Relaxed structures from a DFT study of interstitial Cu at the As core of the Lomer edge dislocation in GaAs (F-43m)

They can include metastable forms and reference structures, such as a clean host or a free molecule. Learned potentials proposed many of the starting structures, and made any amorphous part.

The defect in the dipole's cell (As280CuGa280, charge -1), relaxed in r2SCAN:
561
Lattice="19.9079 -20.1493 -2.0116 19.9108 20.1493 1.9971 0 0 16.0337" pbc="T T T"
Ga 19.97 -17.996 -0.002
As 22.059 -16.56 -0.004
As 18.104 -16.49 -0.004
Ga 24.434 -12.283 -0.003
Ga 20.445 -12.245 -0.004
Ga 16.544 -12.145 -0.003
Ga 12.629 -11.986 -0.004
As 26.508 -10.885 -0.001
As 18.53 -10.756 -0.003
As 22.455 -10.811 -0.004
As 10.613 -10.68 -0.002
As 14.635 -10.683 -0.003
Ga 8.631 -6.68 0
Ga 12.594 -6.679 -0.002
Ga 16.492 -6.569 -0.003
Ga 20.36 -6.479 -0.004
Ga 24.371 -6.473 -0.005
Ga 28.462 -6.399 -0.013
Ga 32.547 -6.363 0.006
As 10.612 -5.366 -0.001
As 6.727 -5.228 0
As 14.498 -5.228 -0.001
As 18.346 -5.04 -0.003
As 22.305 -5.031 -0.002
As 26.336 -4.984 -0.002
As 34.693 -4.969 -0.009
Ga 9.4 -1.242 0
Ga 11.832 -1.242 0
Ga 5.566 -0.823 0.002
Ga 15.668 -0.822 -0.002
Ga 1.568 -0.739 0.001
Ga 19.675 -0.741 -0.003
Ga 23.702 -0.696 -0.004
Ga 37.379 -0.692 -0.015
Ga 27.749 -0.631 0.012
Ga 33.44 -0.551 -0.017
As 30.481 -4.885 0.05
Ga 30.683 -1.95 0.535
As 19.577 -19.396 2
Ga 18.305 -15.083 2.004
Ga 22.266 -15.138 2.002
As 20.339 -13.665 2.002
As 24.351 -13.736 2.001
As 16.477 -13.52 2.001
Ga 18.527 -9.363 2.001
Ga 22.454 -9.366 2.001
Ga 26.501 -9.393 2.005
Ga 30.514 -9.392 2.001
Ga 10.612 -9.338 2.002
Ga 14.623 -9.338 2.001
As 8.604 -8.022 2.004
As 12.62 -8.021 2.002
As 16.573 -7.937 2.002
As 20.465 -7.903 2.001
As 24.458 -7.932 2.002
As 28.497 -7.878 2.016
Ga 10.614 -4.033 2.004
Ga 6.849 -3.868 2.004
Ga 14.38 -3.867 2.003
Cu 29.855 -3.725 2.043
Ga 18.142 -3.628 2.001
Ga 22.089 -3.6 2.002
Ga 26.126 -3.532 2.007
Ga 34.899 -3.496 1.985
As 8.793 -2.515 2.004
As 12.436 -2.516 2.005
As 5.132 -2.214 2.006
As 16.098 -2.214 2.002
As 20.02 -2.146 2.002
As 23.997 -2.116 2.002
As 37.055 -2.107 1.989
As 28.086 -2.041 2.025
As 33.015 -1.929 1.966
Ga 8.191 1.912 2.007
Ga 13.044 1.911 2.004
Ga 4.068 2.102 2.008
Ga 17.169 2.1 2.002
Ga 21.179 2.149 2.002
Ga 25.109 2.213 2.004
Ga 35.964 2.24 2.003
Ga 28.798 2.662 1.992
Ga 32.263 2.672 1.988
As 10.617 3.11 2.007
As 6.25 3.47 2.007
As 14.985 3.469 2.004
As 19.087 3.587 2.003
As 23.053 3.644 2.002
As 26.773 3.92 1.997
As 34.286 3.931 1.993
As 30.527 4.267 1.993
Ga 8.601 7.723 2.007
Ga 12.629 7.724 2.006
Ga 16.702 7.87 2.004
Ga 20.695 7.902 2.001
Ga 24.594 8.001 1.998
Ga 28.509 8.162 1.996
As 10.614 9.246 2.009
As 14.625 9.27 2.006
As 18.683 9.339 2.002
As 22.608 9.392 1.999
As 26.502 9.464 1.997
Ga 24.643 13.581 1.997
Ga 16.752 13.686 2.001
Ga 20.772 13.672 1.999
As 18.827 15.122 2.001
As 22.789 15.109 1.999
Ga 19.961 -17.999 4.006
As 22.053 -16.562 4.005
As 18.093 -16.496 4.008
Ga 24.433 -12.284 4.006
Ga 20.444 -12.245 4.006
Ga 16.543 -12.144 4.006
Ga 12.627 -11.985 4.005
As 26.507 -10.888 4.009
As 18.529 -10.756 4.006
As 22.454 -10.811 4.006
As 10.612 -10.679 4.007
As 14.634 -10.683 4.006
Ga 8.63 -6.68 4.008
Ga 12.593 -6.679 4.006
Ga 16.492 -6.568 4.006
Ga 20.36 -6.479 4.006
Ga 24.372 -6.473 4.009
Ga 32.519 -6.357 4.007
As 10.612 -5.366 4.008
As 6.726 -5.228 4.008
As 14.498 -5.228 4.007
As 18.346 -5.04 4.005
As 22.306 -5.032 4.005
As 26.344 -4.995 4.008
As 34.677 -4.97 3.983
As 30.472 -4.887 3.985
Ga 9.399 -1.241 4.008
Ga 11.831 -1.241 4.009
Ga 5.562 -0.823 4.011
Ga 15.669 -0.822 4.007
Ga 1.558 -0.739 4.012
Ga 19.676 -0.741 4.008
Ga 23.707 -0.696 4.009
Ga 37.351 -0.691 3.996
Ga 27.766 -0.628 4.007
Ga 33.316 -0.591 3.98
As 7.756 0.53 4.011
As 13.475 0.53 4.008
As 3.691 0.698 4.012
As 17.542 0.697 4.007
As 21.568 0.748 4.007
As 25.591 0.831 4.012
As 35.484 0.856 4.006
As 29.283 1.314 3.992
As 31.78 1.33 3.992
Ga 10.617 4.638 4.011
Ga 6.408 4.913 4.012
Ga 14.824 4.913 4.009
Ga 18.875 5.011 4.007
Ga 22.841 5.056 4.007
Ga 26.679 5.295 4.001
Ga 34.373 5.301 3.999
Ga 30.525 5.566 3.997
As 8.583 6.217 4.013
As 12.648 6.218 4.011
As 16.788 6.415 4.008
As 20.805 6.479 4.006
As 24.664 6.624 4.002
As 28.515 6.828 4
As 32.534 6.83 3.998
Ga 14.628 10.765 4.011
Ga 18.679 10.787 4.006
Ga 22.608 10.786 4.003
Ga 26.513 10.81 4.002
As 16.672 12.224 4.006
As 20.669 12.247 4.004
As 24.562 12.212 4.002
As 12.62 12.278 4.018
Ga 22.998 16.522 4.004
Ga 19.05 16.556 4.003
As 21.123 18.007 4.003
Ga 28.486 -6.399 4.053
As 19.558 -19.402 6.006
Ga 18.302 -15.086 6.01
Ga 22.263 -15.14 6.009
As 20.336 -13.667 6.009
As 24.348 -13.738 6.01
As 16.474 -13.522 6.009
Ga 18.526 -9.363 6.01
Ga 22.453 -9.367 6.01
Ga 26.491 -9.41 6.023
Ga 30.523 -9.401 6.015
Ga 10.612 -9.337 6.011
Ga 14.622 -9.337 6.01
As 8.604 -8.021 6.013
As 12.62 -8.021 6.011
As 16.573 -7.937 6.011
As 20.465 -7.903 6.01
As 24.458 -7.936 6.012
As 28.489 -7.909 6.034
Ga 10.613 -4.033 6.012
Ga 6.844 -3.867 6.013
Ga 14.384 -3.866 6.012
Ga 18.154 -3.627 6.009
Ga 22.123 -3.598 6.007
Ga 26.212 -3.529 6
Ga 34.821 -3.517 5.985
Ga 30.503 -3.423 5.969
As 8.79 -2.515 6.012
As 12.437 -2.516 6.013
As 5.122 -2.216 6.014
As 16.105 -2.215 6.011
As 20.04 -2.149 6.01
As 24.048 -2.12 6.009
As 36.995 -2.115 5.995
As 28.21 -2.035 6.001
As 32.828 -2.021 5.967
Ga 8.188 1.911 6.016
Ga 13.044 1.911 6.013
Ga 4.063 2.101 6.017
Ga 17.171 2.1 6.011
Ga 21.181 2.148 6.011
Ga 25.111 2.21 6.013
Ga 35.951 2.224 6.008
Ga 28.794 2.662 5.992
Ga 32.26 2.67 5.993
As 10.616 3.109 6.015
As 6.247 3.469 6.016
As 14.986 3.469 6.013
As 19.088 3.586 6.011
As 23.055 3.643 6.012
As 26.771 3.921 6.004
As 34.283 3.928 6.002
As 30.524 4.266 6.001
Ga 8.601 7.723 6.018
Ga 12.628 7.725 6.015
Ga 16.702 7.87 6.012
Ga 20.695 7.902 6.009
Ga 24.594 8.001 6.007
Ga 28.509 8.162 6.004
As 10.613 9.246 6.017
As 14.626 9.269 6.014
As 18.682 9.339 6.01
As 22.608 9.391 6.007
As 26.502 9.464 6.006
Ga 24.642 13.581 6.007
Ga 16.745 13.691 6.007
Ga 20.769 13.673 6.009
As 18.823 15.122 6.005
As 22.787 15.109 6.007
Ga 19.955 -18.002 8.009
As 22.048 -16.565 8.011
As 18.082 -16.505 8.007
Ga 24.43 -12.289 8.018
Ga 20.445 -12.244 8.011
Ga 16.542 -12.144 8.012
Ga 12.626 -11.985 8.013
As 26.505 -10.896 8.023
As 18.529 -10.756 8.013
As 22.455 -10.812 8.013
As 10.612 -10.679 8.015
As 14.633 -10.683 8.013
Ga 8.631 -6.679 8.017
Ga 12.595 -6.678 8.015
Ga 16.495 -6.567 8.015
Ga 20.366 -6.477 8.013
Ga 24.379 -6.471 8.013
Ga 28.472 -6.384 8.018
Ga 32.576 -6.381 8.01
As 10.612 -5.365 8.016
As 6.726 -5.228 8.017
As 14.5 -5.228 8.016
As 18.351 -5.04 8.014
As 22.315 -5.029 8.013
As 26.355 -4.979 8.011
As 34.69 -4.972 7.998
As 30.525 -4.856 8.019
Ga 9.397 -1.241 8.017
Ga 11.831 -1.24 8.017
Ga 5.555 -0.824 8.019
Ga 15.673 -0.823 8.015
Ga 1.543 -0.742 8.018
Ga 19.686 -0.743 8.014
Ga 23.724 -0.701 8.012
Ga 37.323 -0.698 8
Ga 27.816 -0.637 8.004
Ga 33.23 -0.638 7.98
As 7.752 0.529 8.019
As 13.477 0.529 8.016
As 3.681 0.695 8.02
As 17.548 0.695 8.014
As 21.579 0.745 8.013
As 25.616 0.816 8.012
As 35.434 0.823 7.997
As 29.282 1.331 8.004
As 31.772 1.334 8.002
Ga 10.617 4.636 8.02
Ga 6.407 4.912 8.021
Ga 14.825 4.912 8.017
Ga 18.877 5.01 8.015
Ga 22.841 5.056 8.015
Ga 26.68 5.294 8.008
Ga 34.369 5.301 8.004
Ga 30.523 5.565 8.006
As 8.583 6.215 8.021
As 12.649 6.216 8.019
As 16.789 6.414 8.016
As 20.806 6.479 8.014
As 24.665 6.623 8.01
As 28.515 6.829 8.009
As 32.531 6.83 8.006
Ga 14.632 10.76 8.02
Ga 18.679 10.786 8.013
Ga 22.609 10.786 8.012
Ga 26.513 10.81 8.01
As 16.673 12.223 8.011
As 20.669 12.247 8.012
As 24.562 12.212 8.011
As 12.629 12.274 8.017
Ga 22.983 16.523 8.011
Ga 19.012 16.555 8.008
As 21.098 18.002 8.01
As 19.565 -19.4 10.015
Ga 18.305 -15.082 10.005
Ga 22.262 -15.142 10.015
As 20.338 -13.666 10.012
As 24.347 -13.743 10.018
As 16.476 -13.521 10.014
Ga 18.529 -9.362 10.017
Ga 22.455 -9.367 10.016
Ga 26.501 -9.395 10.021
Ga 30.525 -9.4 10.02
Ga 10.613 -9.337 10.02
Ga 14.623 -9.337 10.018
As 8.604 -8.022 10.021
As 12.621 -8.021 10.019
As 16.575 -7.937 10.018
As 20.468 -7.902 10.017
As 24.462 -7.931 10.017
As 28.51 -7.877 10.025
Ga 10.614 -4.033 10.021
Ga 6.843 -3.866 10.021
Ga 14.385 -3.866 10.02
Ga 18.157 -3.627 10.018
Ga 22.129 -3.598 10.018
Ga 26.221 -3.527 10.017
Ga 34.827 -3.524 10.007
Ga 30.528 -3.372 10.021
As 8.79 -2.515 10.021
As 12.438 -2.516 10.021
As 5.121 -2.216 10.023
As 16.107 -2.215 10.019
As 20.044 -2.149 10.019
As 24.055 -2.12 10.018
As 36.992 -2.115 10.008
As 28.219 -2.027 10.018
As 32.832 -2.021 10.005
Ga 8.186 1.91 10.023
Ga 13.046 1.91 10.02
Ga 4.059 2.099 10.024
Ga 17.173 2.099 10.018
Ga 21.185 2.146 10.017
Ga 25.12 2.204 10.014
Ga 35.934 2.21 9.998
Ga 28.793 2.665 10.013
Ga 32.26 2.668 10.01
As 10.616 3.107 10.022
As 6.244 3.467 10.023
As 14.988 3.468 10.02
As 19.091 3.585 10.018
As 23.06 3.638 10.016
As 26.771 3.922 10.013
As 34.281 3.927 10.007
As 30.525 4.266 10.01
Ga 8.602 7.718 10.027
Ga 12.631 7.72 10.025
Ga 16.704 7.867 10.021
Ga 20.695 7.902 10.017
Ga 24.595 8.001 10.015
Ga 28.509 8.163 10.013
As 10.617 9.241 10.028
As 14.628 9.266 10.022
As 18.683 9.338 10.017
As 22.609 9.391 10.015
As 26.502 9.464 10.014
Ga 24.642 13.582 10.015
Ga 16.757 13.684 10.015
Ga 20.77 13.673 10.016
As 18.822 15.123 10.014
As 22.786 15.109 10.016
Ga 19.968 -17.998 12.016
As 22.057 -16.562 12.02
As 18.107 -16.486 12.009
Ga 24.431 -12.287 12.019
Ga 20.444 -12.246 12.018
Ga 16.544 -12.145 12.019
Ga 12.628 -11.986 12.022
As 26.507 -10.892 12.019
As 18.53 -10.757 12.021
As 22.454 -10.813 12.019
As 10.613 -10.68 12.023
As 14.635 -10.684 12.021
Ga 8.631 -6.68 12.025
Ga 12.595 -6.679 12.023
Ga 16.495 -6.568 12.022
Ga 20.365 -6.478 12.021
Ga 24.376 -6.473 12.022
Ga 28.471 -6.378 12.029
Ga 32.581 -6.377 12.026
As 10.613 -5.366 12.025
As 6.727 -5.228 12.025
As 14.5 -5.228 12.024
As 18.351 -5.04 12.022
As 22.314 -5.03 12.023
As 26.35 -4.981 12.023
As 34.698 -4.974 12.016
As 30.529 -4.849 12.031
Ga 9.398 -1.241 12.025
Ga 11.832 -1.241 12.025
Ga 5.557 -0.824 12.027
Ga 15.673 -0.823 12.023
Ga 1.548 -0.742 12.026
Ga 19.684 -0.743 12.022
Ga 23.719 -0.7 12.021
Ga 37.334 -0.696 12.011
Ga 27.798 -0.628 12.022
Ga 33.262 -0.622 12.011
As 7.753 0.529 12.027
As 13.477 0.529 12.024
As 3.684 0.696 12.028
As 17.547 0.695 12.023
As 21.577 0.746 12.022
As 25.607 0.823 12.021
As 35.453 0.835 12.005
As 29.284 1.328 12.018
As 31.776 1.333 12.016
Ga 10.617 4.634 12.027
Ga 6.407 4.91 12.028
Ga 14.827 4.91 12.025
Ga 18.877 5.009 12.022
Ga 22.842 5.055 12.019
Ga 26.68 5.294 12.018
Ga 34.371 5.303 12.01
Ga 30.524 5.565 12.015
As 8.584 6.212 12.029
As 12.65 6.213 12.028
As 16.79 6.412 12.024
As 20.806 6.478 12.02
As 24.665 6.623 12.019
As 28.515 6.828 12.017
As 32.531 6.831 12.013
Ga 14.638 10.757 12.027
Ga 18.683 10.784 12.021
Ga 22.609 10.786 12.019
Ga 26.513 10.81 12.018
As 16.676 12.222 12.021
As 20.67 12.247 12.02
As 24.563 12.212 12.019
As 12.631 12.275 12.031
Ga 22.981 16.523 12.02
Ga 19.01 16.554 12.02
As 21.095 18.002 12.02
As 19.592 -19.393 14.023
Ga 18.306 -15.082 14.022
Ga 22.266 -15.138 14.025
As 20.34 -13.665 14.024
As 24.351 -13.737 14.026
As 16.477 -13.52 14.025
Ga 18.527 -9.364 14.025
Ga 22.452 -9.368 14.024
Ga 26.493 -9.404 14.021
Ga 30.523 -9.398 14.026
Ga 10.613 -9.338 14.028
Ga 14.623 -9.338 14.026
As 8.604 -8.022 14.029
As 12.62 -8.021 14.027
As 16.573 -7.938 14.026
As 20.465 -7.903 14.025
As 24.457 -7.935 14.025
As 28.495 -7.894 14.021
Ga 10.614 -4.033 14.029
Ga 6.846 -3.867 14.029
Ga 14.383 -3.867 14.028
Ga 18.152 -3.627 14.027
Ga 22.116 -3.598 14.028
Ga 26.193 -3.527 14.028
Ga 34.856 -3.515 14.02
As 8.791 -2.515 14.029
As 12.438 -2.516 14.029
As 5.127 -2.215 14.032
As 16.104 -2.215 14.028
As 20.036 -2.148 14.027
As 24.037 -2.117 14.028
As 37.018 -2.111 14.019
As 28.177 -2.027 14.025
As 32.894 -1.996 14.026
Ga 8.19 1.91 14.031
Ga 13.045 1.91 14.029
Ga 4.066 2.1 14.031
Ga 17.171 2.1 14.026
Ga 21.18 2.148 14.025
Ga 25.11 2.212 14.022
Ga 35.97 2.246 13.986
Ga 28.795 2.663 14.027
Ga 32.264 2.674 14.023
As 10.617 3.108 14.031
As 6.249 3.468 14.032
As 14.986 3.468 14.029
As 19.088 3.586 14.027
As 23.054 3.643 14.024
As 26.771 3.921 14.022
As 34.287 3.933 14.013
As 30.526 4.266 14.02
Ga 8.602 7.719 14.032
Ga 12.631 7.72 14.031
Ga 16.705 7.867 14.028
Ga 20.696 7.901 14.025
Ga 24.595 8.001 14.023
Ga 28.509 8.162 14.021
As 10.616 9.243 14.034
As 14.628 9.266 14.031
As 18.684 9.337 14.026
As 22.609 9.391 14.023
As 26.502 9.464 14.022
Ga 24.643 13.581 14.023
Ga 16.762 13.681 14.026
Ga 20.773 13.672 14.024
As 18.826 15.122 14.025
As 22.788 15.109 14.024
Ga 30.504 -3.382 14.068
As 7.759 0.531 16.036
As 13.475 0.53 16.033
As 3.697 0.699 16.037
As 17.542 0.697 16.031
As 21.566 0.749 16.03
As 25.585 0.835 16.028
As 35.544 0.891 15.998
As 29.286 1.315 16.026
As 31.799 1.326 16.02
Ga 10.617 4.636 16.035
Ga 6.408 4.912 16.036
Ga 14.825 4.912 16.033
Ga 18.876 5.01 16.031
Ga 22.841 5.056 16.03
Ga 26.679 5.294 16.027
Ga 34.375 5.3 16.021
Ga 30.525 5.566 16.024
As 8.584 6.215 16.037
As 12.649 6.216 16.036
As 16.789 6.414 16.033
As 20.805 6.479 16.03
As 24.665 6.623 16.027
As 28.515 6.828 16.025
As 32.535 6.829 16.023
Ga 14.634 10.761 16.034
Ga 18.682 10.784 16.03
Ga 22.61 10.785 16.027
Ga 26.513 10.81 16.026
As 16.676 12.221 16.031
As 20.67 12.247 16.028
As 24.563 12.211 16.027
As 12.629 12.278 16.044
Ga 22.989 16.522 16.029
Ga 19.027 16.553 16.031
As 21.107 18.004 16.029
